Relaxed point defects in Mo3B (Cmcm)

Each is one defect in a periodic cell, named by the atoms that it adds and removes. Nearby atoms may have rearranged, and its site needn't be the most stable one. Unless it was free, the lattice is the bulk crystal's, which may come from another functional.

Cu in place of one Mo atom (B16CuMo47), relaxed in r2SCAN:
64
Lattice="6.2868 0 -7.3096 6.2868 0 7.3096 -6.2868 -9.1513 0" pbc="T T T"
Mo 0.004 -8.551 -5.526
B 1.565 -6.789 -5.48
Mo 4.725 -4.034 -5.513
B 6.291 -2.229 -5.511
Mo 3.148 -5.894 -4.054
Mo 4.734 -1.333 -4.079
Mo 7.848 -1.332 -4.079
Mo 0.004 -5.867 -4.038
Mo 3.161 -3.257 -3.25
Mo 6.291 -3.264 -3.268
Mo -1.57 -7.816 -3.233
Mo 1.578 -7.815 -3.233
Mo 3.156 -0.517 -1.855
Mo 9.425 -0.516 -1.856
B -3.153 -6.951 -1.815
B 3.161 -6.951 -1.815
B 0.004 -6.919 -1.819
Mo -1.574 -5.106 -1.81
Mo 1.581 -5.106 -1.81
Mo 4.749 -5.137 -1.768
B 1.585 -2.331 -1.839
B 4.732 -2.348 -1.829
B 7.85 -2.347 -1.829
Mo 6.291 -0.545 -1.826
Mo -4.763 -7.813 -0.401
Mo -1.576 -7.828 -0.403
Mo 1.584 -7.828 -0.403
Mo 4.77 -7.813 -0.401
Mo 6.291 -3.3 -0.402
Mo 0.004 -3.218 -0.423
Mo 3.147 -3.24 -0.428
Mo 9.434 -3.24 -0.428
Mo -3.156 -5.919 0.42
Mo 0.004 -5.909 0.419
Mo 3.164 -5.919 0.42
Mo 1.596 -1.3 0.401
Mo 4.731 -1.335 0.404
Mo 7.851 -1.335 0.404
Mo 10.986 -1.3 0.401
Cu 6.291 -5.842 0.56
Mo 0.004 -8.616 1.832
B -1.574 -6.801 1.832
B 1.581 -6.802 1.832
B 4.729 -6.789 1.829
Mo 1.57 -4.034 1.796
Mo 4.72 -4.022 1.823
Mo 7.862 -4.022 1.822
B 3.148 -2.234 1.821
B 6.291 -2.232 1.829
B 9.434 -2.235 1.821
Mo -3.145 -8.638 1.861
Mo 3.152 -8.638 1.861
Mo 0.004 -5.893 3.245
Mo 4.717 -1.33 3.232
Mo 7.865 -1.33 3.232
Mo 3.146 -5.894 3.256
Mo -1.568 -7.82 4.052
Mo 1.576 -7.82 4.052
Mo 3.133 -3.257 4.059
Mo 6.291 -3.244 4.074
B 0.004 -6.956 5.461
Mo 1.545 -5.136 5.541
B 4.71 -2.332 5.47
Mo 6.291 -0.53 5.454

Cu in place of one B atom (B15CuMo48), relaxed in r2SCAN:
64
Lattice="6.2868 0 -7.3096 6.2868 0 7.3096 -6.2868 -9.1513 0" pbc="T T T"
Mo 0.003 -8.604 -5.481
B 1.578 -6.815 -5.481
Mo 4.736 -4.029 -5.481
B 6.291 -2.224 -5.481
Mo 0.004 -5.897 -4.074
Mo 3.157 -5.911 -4.071
Mo 4.722 -1.321 -4.07
Mo 7.86 -1.322 -4.07
Mo 6.291 -3.237 -3.252
Mo -1.57 -7.821 -3.237
Mo 1.578 -7.821 -3.237
Mo 3.159 -3.252 -3.233
B -3.139 -6.926 -1.826
B 0.004 -6.914 -1.834
B 3.147 -6.926 -1.826
Mo -1.57 -5.111 -1.836
Mo 1.578 -5.11 -1.836
Mo 4.717 -5.111 -1.817
B 1.579 -2.332 -1.811
B 4.716 -2.332 -1.841
B 7.866 -2.332 -1.841
Mo 3.148 -0.523 -1.825
Mo 6.291 -0.525 -1.831
Mo 9.434 -0.523 -1.825
Mo 6.29 -3.257 -0.475
Mo -4.709 -7.821 -0.415
Mo -1.56 -7.808 -0.412
Mo 1.568 -7.809 -0.412
Mo 4.717 -7.82 -0.415
Mo 3.136 -3.252 -0.419
Mo 9.446 -3.252 -0.419
Mo 0.004 -3.236 -0.4
Mo 4.633 -1.291 0.344
Mo 7.948 -1.291 0.343
Mo -3.13 -5.911 0.419
Mo 0.004 -5.886 0.408
Mo 3.137 -5.911 0.419
Mo 6.291 -5.896 0.422
Mo 1.573 -1.322 0.419
Mo 11.008 -1.322 0.418
Mo -3.147 -8.627 1.829
Mo 0.004 -8.576 1.827
Mo 3.155 -8.627 1.829
B -1.56 -6.811 1.829
B 1.568 -6.812 1.829
B 4.717 -6.814 1.829
Mo 4.659 -4.165 1.829
Mo 7.923 -4.166 1.829
Mo 1.559 -4.03 1.829
B 3.162 -2.229 1.829
Cu 6.291 -2.226 1.83
B 9.418 -2.228 1.829
Mo 0.004 -5.887 3.249
Mo 3.137 -5.912 3.239
Mo 4.632 -1.29 3.314
Mo 7.949 -1.289 3.315
Mo -1.56 -7.809 4.069
Mo 1.568 -7.809 4.069
Mo 3.136 -3.251 4.076
Mo 6.29 -3.257 4.133
B 0.004 -6.914 5.491
Mo 1.578 -5.111 5.493
B 4.716 -2.332 5.498
Mo 6.291 -0.525 5.49
